Relaxed structures from a DFT study of an adlayer of acac on Ni(111)

They can include metastable forms and reference structures, such as a clean host or a free molecule. Learned potentials proposed many of the starting structures, and made any amorphous part.

A slab (C5H7Ni64O2, net moment 39.2 μB), relaxed in rev-vdW-DF2 with the first 32 atoms held:
78
Lattice="9.8909 0 0 -4.9455 8.5658 0 0 0 27.5" pbc="T T F"
Ni 0 0 6
Ni 2.473 0 6
Ni 4.946 0 6
Ni 7.418 0 6
Ni -1.236 2.141 6
Ni 1.236 2.141 6
Ni 3.709 2.141 6
Ni 6.182 2.141 6
Ni -2.473 4.283 6
Ni 0 4.283 6
Ni 2.473 4.283 6
Ni 4.946 4.283 6
Ni -3.709 6.424 6
Ni -1.236 6.424 6
Ni 1.236 6.424 6
Ni 3.709 6.424 6
Ni 0 1.428 8.019
Ni 2.473 1.428 8.019
Ni 4.946 1.428 8.019
Ni 7.418 1.428 8.019
Ni -1.236 3.569 8.019
Ni 1.236 3.569 8.019
Ni 3.709 3.569 8.019
Ni 6.182 3.569 8.019
Ni -2.473 5.71 8.019
Ni 0 5.71 8.019
Ni 2.473 5.71 8.019
Ni 4.946 5.71 8.019
Ni -3.709 7.852 8.019
Ni -1.236 7.852 8.019
Ni 1.236 7.852 8.019
Ni 3.709 7.852 8.019
Ni 1.237 0.715 10.016
Ni 3.718 0.715 10.016
Ni 6.192 0.726 10.026
Ni 8.654 0.725 10.025
Ni 2.477 2.858 10.018
Ni -2.468 7.138 10.012
Ni 0.012 7.135 10.01
Ni 2.476 7.132 10.015
Ni 4.942 7.134 10.01
Ni -0.015 2.848 10.05
Ni 4.969 2.849 10.05
Ni 7.422 2.865 10.064
Ni -1.247 4.982 10.069
Ni 1.22 4.979 10.053
Ni 3.734 4.979 10.053
Ni 6.202 4.983 10.069
Ni 2.48 0.027 12.022
Ni 4.947 0 12.003
Ni 1.262 2.131 11.999
Ni 3.695 2.133 11.999
Ni 2.477 4.286 12.018
Ni 1.247 6.437 12.014
Ni 3.705 6.438 12.013
Ni -3.718 6.515 11.991
Ni -1.218 6.515 11.992
Ni 2.479 8.522 12.006
Ni -4.935 8.564 12.003
Ni 6.188 2.081 12.123
Ni 8.665 2.079 12.121
Ni 0.03 4.304 12.104
Ni 4.925 4.308 12.099
Ni -2.467 4.436 12.187
O -1.083 4.082 13.698
O 6.031 4.085 13.697
C 7.415 2.103 13.96
C -1.176 2.769 13.997
C 6.119 2.775 14.001
H 7.413 1.119 14.44
H 0.876 2.569 14.614
H 4.062 2.58 14.607
C -0.124 2.242 14.939
C 5.06 2.252 14.938
H -0.143 1.145 14.988
H 5.077 1.155 14.992
H -0.309 2.651 15.948
H 5.24 2.665 15.947

A slab (C5H7Ni64O2, net moment 39.2 μB), relaxed in rev-vdW-DF2 with the first 32 atoms held:
78
Lattice="9.8909 0 0 -4.9455 8.5658 0 0 0 27.5" pbc="T T F"
Ni 0 0 6
Ni 2.473 0 6
Ni 4.946 0 6
Ni 7.418 0 6
Ni -1.236 2.141 6
Ni 1.236 2.141 6
Ni 3.709 2.141 6
Ni 6.182 2.141 6
Ni -2.473 4.283 6
Ni 0 4.283 6
Ni 2.473 4.283 6
Ni 4.946 4.283 6
Ni -3.709 6.424 6
Ni -1.236 6.424 6
Ni 1.236 6.424 6
Ni 3.709 6.424 6
Ni 0 1.428 8.019
Ni 2.473 1.428 8.019
Ni 4.946 1.428 8.019
Ni 7.418 1.428 8.019
Ni -1.236 3.569 8.019
Ni 1.236 3.569 8.019
Ni 3.709 3.569 8.019
Ni 6.182 3.569 8.019
Ni -2.473 5.71 8.019
Ni 0 5.71 8.019
Ni 2.473 5.71 8.019
Ni 4.946 5.71 8.019
Ni -3.709 7.852 8.019
Ni -1.236 7.852 8.019
Ni 1.236 7.852 8.019
Ni 3.709 7.852 8.019
Ni 1.236 0.706 10.015
Ni 3.712 0.702 10.015
Ni 6.189 0.712 10.019
Ni 8.653 0.712 10.022
Ni 2.479 2.848 10.018
Ni 0.007 2.868 10.049
Ni 4.958 2.853 10.019
Ni -1.229 4.99 10.048
Ni 1.239 5 10.032
Ni 3.723 4.999 10.014
Ni -2.479 7.122 10.046
Ni -0.002 7.13 10.031
Ni 4.959 7.128 10.046
Ni 7.425 2.876 10.052
Ni 6.207 5.001 10.06
Ni 2.454 7.125 10.06
Ni -0.009 0.021 12.012
Ni 2.48 0.017 12.005
Ni 4.954 0.021 11.999
Ni 7.419 0 12.027
Ni 1.266 2.109 12.017
Ni 3.727 2.124 12.02
Ni 6.191 2.126 12.016
Ni 8.663 2.121 12.018
Ni 2.535 4.243 11.99
Ni 4.942 4.254 11.991
Ni 3.702 6.423 12.009
Ni 0.085 4.219 12.07
Ni 1.246 6.421 12.127
Ni -1.256 6.451 12.058
Ni 6.156 6.462 12.139
Ni -2.453 4.271 12.165
O 0.399 5.459 13.629
C -0.866 5.903 13.925
O 6.055 6.076 14.035
C -1.824 4.777 14.053
C 6.673 4.974 14.327
H -1.375 3.861 14.462
H -0.221 7.848 14.609
H 4.878 3.887 14.82
C -0.925 7.055 14.901
H -1.939 7.471 14.958
H 6.397 2.982 15.143
C 5.921 3.971 15.16
H -0.633 6.683 15.901
H 5.905 4.339 16.201

A slab (C5H7Ni64O2, net moment 39.2 μB), relaxed in rev-vdW-DF2 with the first 32 atoms held:
78
Lattice="9.8909 0 0 -4.9455 8.5658 0 0 0 27.5" pbc="T T F"
Ni 0 0 6
Ni 2.473 0 6
Ni 4.946 0 6
Ni 7.418 0 6
Ni -1.236 2.141 6
Ni 1.236 2.141 6
Ni 3.709 2.141 6
Ni 6.182 2.141 6
Ni -2.473 4.283 6
Ni 0 4.283 6
Ni 2.473 4.283 6
Ni 4.946 4.283 6
Ni -3.709 6.424 6
Ni -1.236 6.424 6
Ni 1.236 6.424 6
Ni 3.709 6.424 6
Ni 0 1.428 8.019
Ni 2.473 1.428 8.019
Ni 4.946 1.428 8.019
Ni 7.418 1.428 8.019
Ni -1.236 3.569 8.019
Ni 1.236 3.569 8.019
Ni 3.709 3.569 8.019
Ni 6.182 3.569 8.019
Ni -2.473 5.71 8.019
Ni 0 5.71 8.019
Ni 2.473 5.71 8.019
Ni 4.946 5.71 8.019
Ni -3.709 7.852 8.019
Ni -1.236 7.852 8.019
Ni 1.236 7.852 8.019
Ni 3.709 7.852 8.019
Ni 1.252 0.706 10.043
Ni 3.712 0.708 10.038
Ni 8.661 0.712 10.019
Ni 4.95 2.848 10.018
Ni 7.426 2.845 10.021
Ni 0.008 2.867 10.04
Ni -1.226 4.998 10.025
Ni 1.243 4.998 10.026
Ni 3.708 4.995 10.043
Ni 6.19 4.995 10.014
Ni -2.461 7.132 10.037
Ni -0.005 7.141 10.016
Ni 2.473 7.133 10.03
Ni 6.162 0.695 10.055
Ni 2.476 2.876 10.062
Ni 4.928 7.124 10.059
Ni 7.454 0.035 11.997
Ni -1.221 2.138 12.027
Ni 1.239 2.128 12.031
Ni 6.205 2.144 12.023
Ni 3.723 2.155 12.01
Ni 0.005 4.258 12.045
Ni 5.002 4.253 12.002
Ni 7.419 4.257 12.006
Ni 6.183 6.408 12.006
Ni 1.234 6.482 12.001
Ni -4.938 8.561 12.027
Ni 2.46 0.006 12.056
Ni 4.948 0.039 12.113
Ni 2.507 4.247 12.113
Ni -1.258 6.375 12.073
Ni 3.742 6.398 12.119
O 2.737 5.463 13.69
C 0.341 5.845 13.782
O -0.788 8.002 13.825
C 1.722 6.327 13.927
H 0.21 4.77 14.042
C -0.839 6.691 14.04
H 3.003 7.946 14.553
H -2.852 6.715 14.802
H -2.032 5.128 14.949
C 2.067 7.455 14.863
H 1.266 8.2 14.92
C -1.893 6.216 15.004
H 2.234 7.023 15.867
H -1.577 6.479 16.031

A slab (C5H7Ni64O2, net moment 39.2 μB), relaxed in rev-vdW-DF2 with the first 32 atoms held:
78
Lattice="9.8909 0 0 -4.9455 8.5658 0 0 0 27.5" pbc="T T F"
Ni 0 0 6
Ni 2.473 0 6
Ni 4.946 0 6
Ni 7.418 0 6
Ni -1.236 2.141 6
Ni 1.236 2.141 6
Ni 3.709 2.141 6
Ni 6.182 2.141 6
Ni -2.473 4.283 6
Ni 0 4.283 6
Ni 2.473 4.283 6
Ni 4.946 4.283 6
Ni -3.709 6.424 6
Ni -1.236 6.424 6
Ni 1.236 6.424 6
Ni 3.709 6.424 6
Ni 0 1.428 8.019
Ni 2.473 1.428 8.019
Ni 4.946 1.428 8.019
Ni 7.418 1.428 8.019
Ni -1.236 3.569 8.019
Ni 1.236 3.569 8.019
Ni 3.709 3.569 8.019
Ni 6.182 3.569 8.019
Ni -2.473 5.71 8.019
Ni 0 5.71 8.019
Ni 2.473 5.71 8.019
Ni 4.946 5.71 8.019
Ni -3.709 7.852 8.019
Ni -1.236 7.852 8.019
Ni 1.236 7.852 8.019
Ni 3.709 7.852 8.019
Ni 1.25 0.716 10.011
Ni 3.728 0.7 10.046
Ni 6.176 0.701 10.037
Ni 8.664 0.715 10.008
Ni 4.947 2.85 10.022
Ni 7.423 2.85 10.018
Ni 0.007 2.879 10.041
Ni 2.477 2.869 10.045
Ni -1.228 4.996 10.03
Ni 3.702 4.988 10.037
Ni 6.185 4.994 10.018
Ni -2.444 7.123 10.042
Ni 2.466 7.127 10.041
Ni 4.956 7.138 10.008
Ni 1.234 5.01 10.072
Ni 0.015 7.119 10.072
Ni 0.015 0.002 12.014
Ni 7.477 0.033 11.99
Ni 1.232 2.11 12
Ni 3.711 2.134 12.016
Ni 6.18 2.14 12.018
Ni 8.645 2.114 12.01
Ni 7.374 4.249 12.006
Ni 4.953 4.267 12.017
Ni 3.776 6.444 11.991
Ni 6.16 6.418 12.009
Ni -2.497 8.564 11.999
Ni 4.938 0.006 12.1
Ni -0.069 4.229 12.128
Ni 2.486 4.263 12.1
Ni -1.313 6.379 12.125
Ni 1.331 6.471 12.187
O 1.762 5.112 13.705
O 0.372 7.513 13.706
C 0.582 4.531 14.002
C -0.649 5.317 13.962
C -0.721 6.777 13.998
H -1.5 4.825 14.443
H 1.442 2.654 14.613
H -1.919 8.456 14.62
C 0.659 3.355 14.943
C -1.706 7.424 14.939
H -0.299 2.821 15.001
H -2.647 6.86 14.985
H -1.26 7.462 15.95
H 0.928 3.722 15.95

A slab (C5H7Ni64O2, net moment 39.2 μB), relaxed in rev-vdW-DF2 with the first 32 atoms held:
78
Lattice="9.8909 0 0 -4.9455 8.5658 0 0 0 27.5" pbc="T T F"
Ni 0 0 6
Ni 2.473 0 6
Ni 4.946 0 6
Ni 7.418 0 6
Ni -1.236 2.141 6
Ni 1.236 2.141 6
Ni 3.709 2.141 6
Ni 6.182 2.141 6
Ni -2.473 4.283 6
Ni 0 4.283 6
Ni 2.473 4.283 6
Ni 4.946 4.283 6
Ni -3.709 6.424 6
Ni -1.236 6.424 6
Ni 1.236 6.424 6
Ni 3.709 6.424 6
Ni 0 1.428 8.019
Ni 2.473 1.428 8.019
Ni 4.946 1.428 8.019
Ni 7.418 1.428 8.019
Ni -1.236 3.569 8.019
Ni 1.236 3.569 8.019
Ni 3.709 3.569 8.019
Ni 6.182 3.569 8.019
Ni -2.473 5.71 8.019
Ni 0 5.71 8.019
Ni 2.473 5.71 8.019
Ni 4.946 5.71 8.019
Ni -3.709 7.852 8.019
Ni -1.236 7.852 8.019
Ni 1.236 7.852 8.019
Ni 3.709 7.852 8.019
Ni 1.24 0.714 10.036
Ni 6.192 0.707 10.043
Ni 8.657 0.711 10.031
Ni 0.003 2.848 10.02
Ni 2.466 2.846 10.038
Ni 4.957 2.838 10.038
Ni 7.434 2.839 10.039
Ni -1.236 4.993 10.015
Ni 1.247 4.997 10.019
Ni 3.714 4.995 10.02
Ni 6.184 4.996 10.024
Ni 0.005 7.136 10.021
Ni -2.47 7.151 10.044
Ni 4.949 7.152 10.035
Ni 3.692 0.7 10.062
Ni 2.479 7.162 10.059
Ni 3.716 2.147 12.024
Ni 6.164 2.142 12.044
Ni 1.253 2.18 12.041
Ni -2.471 4.285 12.002
Ni 0.007 4.308 11.998
Ni 2.482 4.286 12.024
Ni 4.946 4.271 12.024
Ni -1.216 6.399 12.012
Ni 1.238 6.407 12.023
Ni 3.706 6.385 12.007
Ni 6.192 6.376 12.01
Ni -0.012 8.545 12.01
Ni -1.214 2.171 12.07
Ni 2.456 8.538 12.129
Ni 4.947 8.521 12.059
Ni -2.454 8.547 12.156
C -0.013 1.247 13.741
O 7.477 0.877 13.868
O -3.146 8.251 13.928
C 8.506 1.691 14.046
H 0.769 2.005 13.997
C -4.447 8.446 14.032
H 7.321 3.315 14.815
H 4.989 6.475 14.75
H -0.801 3.582 14.932
H 3.634 7.639 14.929
C -1.6 2.832 15.005
C 4.722 7.518 14.975
H 8.277 2.428 16.034
H 5.07 7.74 16

A slab (C10H14Ni64O4, net moment 38.6 μB), relaxed in rev-vdW-DF2 with the first 32 atoms held:
92
Lattice="9.8909 0 0 -4.9455 8.5658 0 0 0 27.5" pbc="T T F"
Ni 0 0 6
Ni 2.473 0 6
Ni 4.946 0 6
Ni 7.418 0 6
Ni -1.236 2.141 6
Ni 1.236 2.141 6
Ni 3.709 2.141 6
Ni 6.182 2.141 6
Ni -2.473 4.283 6
Ni 0 4.283 6
Ni 2.473 4.283 6
Ni 4.946 4.283 6
Ni -3.709 6.424 6
Ni -1.236 6.424 6
Ni 1.236 6.424 6
Ni 3.709 6.424 6
Ni 0 1.428 8.019
Ni 2.473 1.428 8.019
Ni 4.946 1.428 8.019
Ni 7.418 1.428 8.019
Ni -1.236 3.569 8.019
Ni 1.236 3.569 8.019
Ni 3.709 3.569 8.019
Ni 6.182 3.569 8.019
Ni -2.473 5.71 8.019
Ni 0 5.71 8.019
Ni 2.473 5.71 8.019
Ni 4.946 5.71 8.019
Ni -3.709 7.852 8.019
Ni -1.236 7.852 8.019
Ni 1.236 7.852 8.019
Ni 3.709 7.852 8.019
Ni 1.239 0.723 10.017
Ni 3.719 0.716 10.014
Ni 6.184 0.723 10.017
Ni 8.664 0.716 10.014
Ni 0.002 2.859 10.036
Ni 4.948 2.859 10.036
Ni 1.24 4.977 10.048
Ni 6.185 4.977 10.047
Ni -2.466 7.122 9.999
Ni 2.48 7.122 9.999
Ni 0.007 7.156 10.041
Ni 4.953 7.156 10.041
Ni 2.486 2.862 10.067
Ni 7.432 2.862 10.067
Ni -1.221 4.977 10.066
Ni 3.725 4.977 10.066
Ni 3.658 2.082 12.038
Ni 8.603 2.082 12.038
Ni -3.713 6.442 11.982
Ni -1.234 6.431 11.988
Ni 1.232 6.442 11.982
Ni 3.711 6.431 11.988
Ni -2.5 8.517 11.957
Ni 2.445 8.517 11.957
Ni 1.248 2.131 12.056
Ni 6.193 2.131 12.056
Ni -2.445 4.298 12.12
Ni 2.5 4.298 12.12
Ni -0.01 8.549 12.114
Ni 4.936 8.549 12.115
Ni 0.023 4.272 12.157
Ni 4.969 4.272 12.157
O -0.431 1.157 13.633
O 4.515 1.156 13.633
C 0.593 2.031 13.926
C 5.539 2.03 13.925
C 0.093 3.419 14.033
C 5.038 3.418 14.032
O 2.2 4.562 14.032
O 7.145 4.562 14.033
C 0.914 4.564 14.272
C 5.859 4.563 14.271
H -0.944 3.503 14.379
H 4.001 3.502 14.378
H 2.011 0.543 14.616
H 6.956 0.542 14.616
H 0.797 6.675 14.703
H 5.752 6.672 14.715
C 1.584 1.506 14.935
C 6.53 1.506 14.934
H -0.729 5.77 15.012
H 4.215 5.777 14.999
H 2.403 2.217 15.095
H 7.349 2.216 15.094
C 0.367 5.726 15.06
C 5.311 5.725 15.06
H 1.051 1.352 15.892
H 5.996 1.353 15.892
H 0.673 5.594 16.114
H 5.601 5.584 16.117

A slab (C10H14Ni64O4, net moment 38.7 μB), relaxed in rev-vdW-DF2 with the first 32 atoms held:
92
Lattice="9.8909 0 0 -4.9455 8.5658 0 0 0 27.5" pbc="T T F"
Ni 0 0 6
Ni 2.473 0 6
Ni 4.946 0 6
Ni 7.418 0 6
Ni -1.236 2.141 6
Ni 1.236 2.141 6
Ni 3.709 2.141 6
Ni 6.182 2.141 6
Ni -2.473 4.283 6
Ni 0 4.283 6
Ni 2.473 4.283 6
Ni 4.946 4.283 6
Ni -3.709 6.424 6
Ni -1.236 6.424 6
Ni 1.236 6.424 6
Ni 3.709 6.424 6
Ni 0 1.428 8.019
Ni 2.473 1.428 8.019
Ni 4.946 1.428 8.019
Ni 7.418 1.428 8.019
Ni -1.236 3.569 8.019
Ni 1.236 3.569 8.019
Ni 3.709 3.569 8.019
Ni 6.182 3.569 8.019
Ni -2.473 5.71 8.019
Ni 0 5.71 8.019
Ni 2.473 5.71 8.019
Ni 4.946 5.71 8.019
Ni -3.709 7.852 8.019
Ni -1.236 7.852 8.019
Ni 1.236 7.852 8.019
Ni 3.709 7.852 8.019
Ni 1.217 0.696 10.041
Ni 3.746 0.695 10.043
Ni -0.008 2.845 10.033
Ni 2.48 2.846 10.005
Ni 4.968 2.845 10.032
Ni 7.424 2.869 10.046
Ni -1.24 4.99 10.04
Ni 1.232 4.987 10.037
Ni 3.729 4.989 10.039
Ni 6.2 4.991 10.04
Ni -2.465 7.147 9.993
Ni 0.039 7.131 10.027
Ni 2.479 7.137 10.043
Ni 4.921 7.131 10.027
Ni 6.208 0.715 10.063
Ni 8.643 0.716 10.061
Ni 2.485 0.039 12.017
Ni 1.27 2.142 11.991
Ni 3.699 2.141 11.99
Ni 2.485 4.234 11.992
Ni 0.023 4.294 12.046
Ni 4.947 4.293 12.044
Ni -3.693 6.523 11.951
Ni -1.23 6.524 11.95
Ni 0.03 0.03 12.088
Ni 4.943 0.025 12.095
Ni 7.434 0.063 12.094
Ni -1.22 2.183 12.107
Ni 6.19 2.181 12.106
Ni -2.462 4.476 12.134
Ni 1.252 6.361 12.108
Ni 3.723 6.363 12.109
O -1.078 4.23 13.655
O 6.035 4.217 13.657
O 1.108 8.277 13.687
O 3.881 8.3 13.69
C 2.51 6.312 13.941
C 7.431 2.268 13.995
C -1.169 2.925 13.994
C 6.135 2.915 13.996
C 1.207 6.974 14.008
C 3.803 6.994 14.005
H 2.518 5.324 14.415
H 7.435 1.287 14.467
H 4.076 2.74 14.605
H 0.891 2.771 14.604
H -0.82 6.749 14.705
H 5.84 6.792 14.682
H 5.096 1.335 15.048
H -0.115 1.355 15.045
C -0.103 2.447 14.951
C 5.073 2.426 14.953
C 0.204 6.509 15.029
C 4.821 6.542 15.017
H 0.27 5.432 15.212
H 4.769 5.465 15.204
H -0.292 2.897 15.944
H 5.256 2.88 15.945
H 0.405 7.052 15.971
H 4.624 7.087 15.959

A slab (C10H14Ni64O4, net moment 38.3 μB), relaxed in rev-vdW-DF2 with the first 32 atoms held:
92
Lattice="9.8909 0 0 -4.9455 8.5658 0 0 0 27.5" pbc="T T F"
Ni 0 0 6
Ni 2.473 0 6
Ni 4.946 0 6
Ni 7.418 0 6
Ni -1.236 2.141 6
Ni 1.236 2.141 6
Ni 3.709 2.141 6
Ni 6.182 2.141 6
Ni -2.473 4.283 6
Ni 0 4.283 6
Ni 2.473 4.283 6
Ni 4.946 4.283 6
Ni -3.709 6.424 6
Ni -1.236 6.424 6
Ni 1.236 6.424 6
Ni 3.709 6.424 6
Ni 0 1.428 8.019
Ni 2.473 1.428 8.019
Ni 4.946 1.428 8.019
Ni 7.418 1.428 8.019
Ni -1.236 3.569 8.019
Ni 1.236 3.569 8.019
Ni 3.709 3.569 8.019
Ni 6.182 3.569 8.019
Ni -2.473 5.71 8.019
Ni 0 5.71 8.019
Ni 2.473 5.71 8.019
Ni 4.946 5.71 8.019
Ni -3.709 7.852 8.019
Ni -1.236 7.852 8.019
Ni 1.236 7.852 8.019
Ni 3.709 7.852 8.019
Ni 1.244 0.72 10.018
Ni 3.725 0.716 10.025
Ni 6.184 0.723 10.032
Ni 8.665 0.711 10.013
Ni -0.003 2.856 10.037
Ni 2.474 2.866 10.033
Ni 4.961 2.857 10.025
Ni 1.235 4.978 10.042
Ni 6.192 4.981 10.041
Ni -2.462 7.126 10.004
Ni 2.481 7.119 9.999
Ni 0.007 7.155 10.041
Ni 4.957 7.153 10.041
Ni 7.425 2.847 10.083
Ni -1.223 4.972 10.07
Ni 3.73 4.975 10.061
Ni 1.272 2.13 12.048
Ni 3.68 2.141 11.974
Ni 8.611 2.071 12.037
Ni -3.7 6.439 11.989
Ni -1.233 6.425 11.99
Ni 1.239 6.434 11.976
Ni 3.729 6.422 11.989
Ni -2.468 8.54 11.973
Ni 2.456 8.508 11.956
Ni 6.16 2.091 12.123
Ni -2.441 4.288 12.111
Ni 2.505 4.309 12.104
Ni 4.991 4.266 12.146
Ni -0.019 8.549 12.14
Ni 4.956 8.537 12.106
Ni 0.031 4.266 12.159
O -0.397 1.137 13.615
C 0.622 2.01 13.919
C 5.097 2.958 13.868
O 4.939 0.57 13.952
C 0.119 3.397 14.027
O 7.05 4.361 13.993
O 2.243 4.489 14.023
C 5.731 1.629 14.082
H 4.021 2.93 14.108
C 5.75 4.233 14.161
C 0.957 4.53 14.257
H -0.916 3.487 14.375
H 2.079 0.54 14.586
H 0.853 6.655 14.664
H 7.449 0.571 14.848
H 5.491 6.249 14.849
C 1.611 1.476 14.928
H 4.016 5.228 15.017
C 0.435 5.708 15.038
H -0.662 5.758 15.016
C 6.837 1.45 15.089
H 2.396 2.212 15.141
C 5.111 5.241 15.079
H 7.481 2.331 15.17
H 1.062 1.267 15.866
H 6.35 1.27 16.066
H 5.414 4.994 16.113
H 0.763 5.589 16.087

A slab (C10H14Ni64O4, net moment 38.7 μB), relaxed in rev-vdW-DF2 with the first 32 atoms held:
92
Lattice="9.8909 0 0 -4.9455 8.5658 0 0 0 27.5" pbc="T T F"
Ni 0 0 6
Ni 2.473 0 6
Ni 4.946 0 6
Ni 7.418 0 6
Ni -1.236 2.141 6
Ni 1.236 2.141 6
Ni 3.709 2.141 6
Ni 6.182 2.141 6
Ni -2.473 4.283 6
Ni 0 4.283 6
Ni 2.473 4.283 6
Ni 4.946 4.283 6
Ni -3.709 6.424 6
Ni -1.236 6.424 6
Ni 1.236 6.424 6
Ni 3.709 6.424 6
Ni 0 1.428 8.019
Ni 2.473 1.428 8.019
Ni 4.946 1.428 8.019
Ni 7.418 1.428 8.019
Ni -1.236 3.569 8.019
Ni 1.236 3.569 8.019
Ni 3.709 3.569 8.019
Ni 6.182 3.569 8.019
Ni -2.473 5.71 8.019
Ni 0 5.71 8.019
Ni 2.473 5.71 8.019
Ni 4.946 5.71 8.019
Ni -3.709 7.852 8.019
Ni -1.236 7.852 8.019
Ni 1.236 7.852 8.019
Ni 3.709 7.852 8.019
Ni 1.241 0.705 10.024
Ni 8.662 0.701 10.045
Ni -0.004 2.843 10.01
Ni 2.472 2.844 10.038
Ni 7.431 2.83 10.042
Ni 4.94 2.86 10.049
Ni -1.228 4.997 9.993
Ni 1.269 4.982 10.031
Ni 6.179 4.983 10.02
Ni 0.016 7.143 10.003
Ni 4.941 7.143 10.046
Ni -2.459 7.158 10.016
Ni 3.704 0.731 10.07
Ni 6.198 0.716 10.057
Ni 3.724 4.979 10.05
Ni 2.492 7.149 10.069
Ni 1.197 2.148 11.984
Ni 6.163 2.137 12.04
Ni -2.402 4.301 11.968
Ni -0.023 4.295 11.983
Ni -3.637 6.409 11.955
Ni -1.205 6.406 11.998
Ni 1.206 6.409 11.992
Ni -0.007 8.525 11.992
Ni 3.656 2.11 12.147
Ni 8.644 2.132 12.101
Ni 2.396 4.241 12.121
Ni 5.032 4.329 12.145
Ni 3.685 6.392 12.059
Ni -2.457 8.521 12.115
Ni 2.451 8.546 12.148
Ni 4.971 8.499 12.094
C -0.012 1.228 13.717
O 5.533 3.038 13.665
O 4.076 5.363 13.669
H 0.675 2.079 13.923
O 7.585 0.57 13.999
C 4.39 2.421 14.025
C 3.135 3.154 13.991
C 3.003 4.607 13.987
O -2.991 8.443 13.958
C 8.491 1.516 14.109
C -4.296 8.515 14.097
H 2.335 2.638 14.526
H 1.784 6.273 14.615
H 5.398 0.651 14.713
C 2.028 5.25 14.943
C 4.55 1.286 15.002
H 7.236 3.016 15.023
H -0.907 3.41 15.036
H 1.097 4.671 15.017
H 3.633 0.69 15.076
C 8.245 2.601 15.127
H 5.43 6.64 15.128
H 3.937 7.63 15.187
C 5.03 7.659 15.196
H 2.49 5.308 15.947
H 4.781 1.718 15.995
H 8.338 2.152 16.134
H -4.516 8.101 16.149

A slab (C15H21Ni64O6, net moment 39.4 μB), relaxed in rev-vdW-DF2 with the first 32 atoms held:
106
Lattice="9.8909 0 0 -4.9455 8.5658 0 0 0 27.5" pbc="T T F"
Ni 0 0 6
Ni 2.473 0 6
Ni 4.946 0 6
Ni 7.418 0 6
Ni -1.236 2.141 6
Ni 1.236 2.141 6
Ni 3.709 2.141 6
Ni 6.182 2.141 6
Ni -2.473 4.283 6
Ni 0 4.283 6
Ni 2.473 4.283 6
Ni 4.946 4.283 6
Ni -3.709 6.424 6
Ni -1.236 6.424 6
Ni 1.236 6.424 6
Ni 3.709 6.424 6
Ni 0 1.428 8.019
Ni 2.473 1.428 8.019
Ni 4.946 1.428 8.019
Ni 7.418 1.428 8.019
Ni -1.236 3.569 8.019
Ni 1.236 3.569 8.019
Ni 3.709 3.569 8.019
Ni 6.182 3.569 8.019
Ni -2.473 5.71 8.019
Ni 0 5.71 8.019
Ni 2.473 5.71 8.019
Ni 4.946 5.71 8.019
Ni -3.709 7.852 8.019
Ni -1.236 7.852 8.019
Ni 1.236 7.852 8.019
Ni 3.709 7.852 8.019
Ni 1.251 0.697 10.046
Ni 3.715 0.695 10.029
Ni 6.189 0.67 10.043
Ni 8.672 0.73 10.037
Ni 4.938 2.843 9.993
Ni 7.424 2.845 9.989
Ni 2.476 2.855 10.003
Ni -1.225 4.989 10.031
Ni 3.699 5.008 10.024
Ni 6.202 5.006 10.042
Ni 2.476 7.128 10.017
Ni 4.968 7.133 10.029
Ni 0.019 2.863 10.065
Ni 1.239 4.981 10.072
Ni -2.47 7.136 10.113
Ni 0.006 7.122 10.058
Ni 6.164 2.104 11.927
Ni 4.956 4.272 11.944
Ni 0.055 0.024 12.025
Ni 7.423 0.023 12.022
Ni 1.249 2.126 11.998
Ni 3.753 2.174 12.02
Ni 7.35 4.215 12.005
Ni 3.743 6.398 11.992
Ni 8.638 2.154 12.061
Ni 2.502 4.274 12.077
Ni -1.224 6.358 12.055
Ni 1.286 6.414 12.056
Ni 0.019 8.548 12.095
Ni 0.022 4.272 12.178
Ni 6.181 6.405 12.172
Ni -2.438 8.544 12.166
O 3.702 7.863 13.466
C 2.772 1.585 13.691
O 8.001 3.252 13.67
H 1.711 1.805 13.936
O 2.999 3.964 13.922
C -0.631 5.29 13.873
C 3.608 2.789 13.955
C -0.732 3.849 14.038
H -1.635 5.781 13.968
O 1.442 6.407 14.03
O -0.496 8.433 13.973
O 5.92 5.977 14.113
C 3.209 0.266 14.157
H 5.547 3.468 14.583
C 0.442 5.976 14.629
H 5.277 1.725 14.838
C 3.601 7.872 14.78
H 7.782 1.297 14.937
H 0.027 2.046 14.927
C 4.805 2.71 14.865
H 6.562 0.03 15
C 0.032 3.127 15.117
H 1.068 3.487 15.192
C 7.576 0.293 15.341
C 5.386 6.139 15.252
C -2.398 8.31 15.399
H -3.48 8.49 15.401
H -2.201 7.243 15.536
C 4.334 7.028 15.596
H 4.461 2.923 15.895
H 6.776 4.687 16.046
H -0.476 3.29 16.087
C 0.378 6.144 16.122
H 2.987 0.287 16.259
H 0.294 7.218 16.349
H 7.604 0.32 16.439
C 6.009 5.38 16.413
H -0.474 5.617 16.569
H 1.319 5.781 16.565
H 4.104 7.089 16.662
H 5.247 4.817 16.971
H -3.423 6.091 17.119
